Relaxed structures from a DFT study of B on C's site next to interstitial O in SiC (P63mc); 4H polytype, on the quasi-cubic site of C

They can include metastable forms, forms that only their symmetry keeps from distorting, and reference structures, such as a clean host or a free molecule. Many lattices were held, and may come from another functional. Learned potentials proposed many of the starting structures, and made any amorphous part.

A supercell with the defect (1 B, 79 C, 1 O and 80 Si atoms, charge +2, net moment 1 μB), relaxed in HSE06:
161
Lattice="-6.1558 10.6622 0 7.6948 -2.6655 -10.0772 -12.3116 -5.3311 0" pbc="T T T"
Si -1.55 -2.684 -10.074
Si 0.012 0.008 -10.071
O 2.11 -2.991 -8.673
C -6.163 -5.332 -8.189
C -3.085 -5.33 -8.185
C -7.697 -2.658 -8.193
C -4.653 -2.659 -8.192
C -1.634 -2.65 -8.182
C 4.7 -2.663 -8.205
C -9.229 0.001 -8.188
C -6.161 0.004 -8.191
C -3.097 0.009 -8.187
C 3.078 0.005 -8.189
C -0.056 0.063 -8.181
C -10.742 2.667 -8.192
C -7.689 2.658 -8.191
C -4.622 2.674 -8.19
C -1.549 2.663 -8.195
C 1.536 2.668 -8.186
C -6.166 5.331 -8.189
C -3.045 5.268 -8.208
C 0.012 5.327 -8.188
B 1.162 -2.451 -7.928
Si -4.622 -6.224 -7.556
Si -6.176 -3.555 -7.56
Si -7.694 -0.881 -7.558
Si -4.634 -0.884 -7.559
Si -9.221 1.772 -7.555
Si -6.155 1.776 -7.559
Si -3.089 1.783 -7.558
Si 3.084 1.806 -7.557
Si -7.718 4.414 -7.554
Si -4.62 4.44 -7.55
Si -1.51 4.408 -7.557
Si 1.55 4.446 -7.554
Si -2.811 6.957 -7.574
Si 0.065 7.103 -7.557
Si -3.156 -3.56 -7.55
Si -1.578 -0.868 -7.538
Si 4.623 -0.887 -7.546
Si -0.026 1.829 -7.545
Si -0.295 -3.665 -7.423
Si 1.491 -0.588 -7.421
C -7.704 -6.214 -5.66
C -6.167 -3.556 -5.667
C -3.094 -3.558 -5.661
C -9.242 -3.55 -5.666
C -10.773 -0.885 -5.658
C -7.697 -0.887 -5.661
C -4.622 -0.889 -5.662
C -1.543 -0.887 -5.652
C -12.313 1.778 -5.665
C -9.236 1.775 -5.659
C -6.158 1.776 -5.661
C -3.082 1.783 -5.665
C -0.012 1.793 -5.655
C -10.779 4.44 -5.663
C -7.702 4.434 -5.659
C -4.627 4.451 -5.665
C -1.544 4.451 -5.665
C -3.102 7.124 -5.732
C 1.525 -0.837 -5.589
C -6.21 7.092 -5.592
Si -9.215 -5.307 -5.004
Si -6.155 -5.328 -5.039
Si -10.776 -2.657 -5.032
Si -7.701 -2.664 -5.049
Si -4.627 -2.668 -5.048
Si -1.582 -2.653 -5.002
Si -12.31 0.003 -5.035
Si -9.232 0.002 -5.036
Si -6.158 0 -5.045
Si -3.084 0.005 -5.047
Si -0.032 0.03 -4.999
Si -13.846 2.679 -5.047
Si -10.771 2.666 -5.035
Si -7.698 2.655 -5.035
Si -4.621 2.67 -5.05
Si -1.55 2.677 -5.032
Si -9.241 5.325 -5.036
Si -6.169 5.303 -5.005
Si -3.089 5.328 -5.047
Si -4.638 8.01 -5.043
C -7.705 -2.676 -3.166
C -4.607 -2.681 -3.165
C -3.063 -0.002 -3.164
C -13.857 2.663 -3.163
C -4.614 2.681 -3.167
C -12.313 5.327 -3.152
C -3.079 5.343 -3.162
C -4.617 7.995 -3.163
C -9.229 -5.328 -3.132
C -10.773 -2.665 -3.146
C -12.31 0.001 -3.149
C -9.23 -0.002 -3.138
C -6.145 -0.007 -3.136
C -0.003 0.006 -3.13
C -10.772 2.662 -3.148
C -7.691 2.656 -3.138
C -1.541 2.672 -3.147
C -9.229 5.321 -3.15
C -6.158 5.323 -3.132
C -7.702 7.997 -3.13
Si -6.154 -1.822 -2.577
Si -4.577 0.91 -2.577
Si -10.768 -4.437 -2.511
Si -7.689 -4.446 -2.515
Si -12.31 -1.773 -2.518
Si -9.234 -1.781 -2.522
Si -3.081 -1.776 -2.523
Si -13.848 0.891 -2.525
Si -10.773 0.889 -2.518
Si -7.694 0.884 -2.528
Si -1.533 0.898 -2.517
Si -9.234 3.546 -2.518
Si -6.153 3.549 -2.515
Si -15.388 3.553 -2.52
Si -12.312 3.551 -2.525
Si -3.075 3.564 -2.526
Si -10.768 6.204 -2.53
Si -7.698 6.214 -2.513
Si -4.616 6.221 -2.519
Si -6.156 8.887 -2.516
C -6.142 -1.842 -0.691
C -4.552 0.909 -0.691
C -10.762 -4.441 -0.621
C -12.309 -1.776 -0.622
C -9.231 -1.781 -0.622
C -13.849 0.89 -0.631
C -10.764 0.887 -0.621
C -7.653 0.861 -0.566
C -1.516 0.894 -0.627
C -9.225 3.536 -0.622
C -15.387 3.552 -0.627
C -12.311 3.55 -0.628
C -6.151 3.551 -0.618
C -3.076 3.558 -0.625
C -13.844 6.22 -0.619
C -10.762 6.195 -0.636
C -7.692 6.214 -0.62
C -4.614 6.221 -0.625
C -9.226 8.882 -0.626
C -6.148 8.883 -0.624
Si -6.056 -0.058 -0.348
Si -13.848 -2.662 -0.003
Si -10.777 -2.669 -0.001
Si -7.703 -2.671 -0.013
Si -12.316 0 -0.006
Si -3.031 -0.003 -0.028
Si -16.923 2.665 -0.001
Si -13.851 2.664 -0.005
Si -10.776 2.662 -0.002
Si -4.615 2.673 -0.014
Si -18.45 5.33 -0.005
Si -15.385 5.327 -0.005
Si -12.31 5.324 -0.005
Si -9.227 5.316 -0.008
Si -6.152 5.334 -0.002
Si -3.076 5.336 -0.007
Si -10.747 7.956 -0.032
Si -7.683 7.99 -0.003
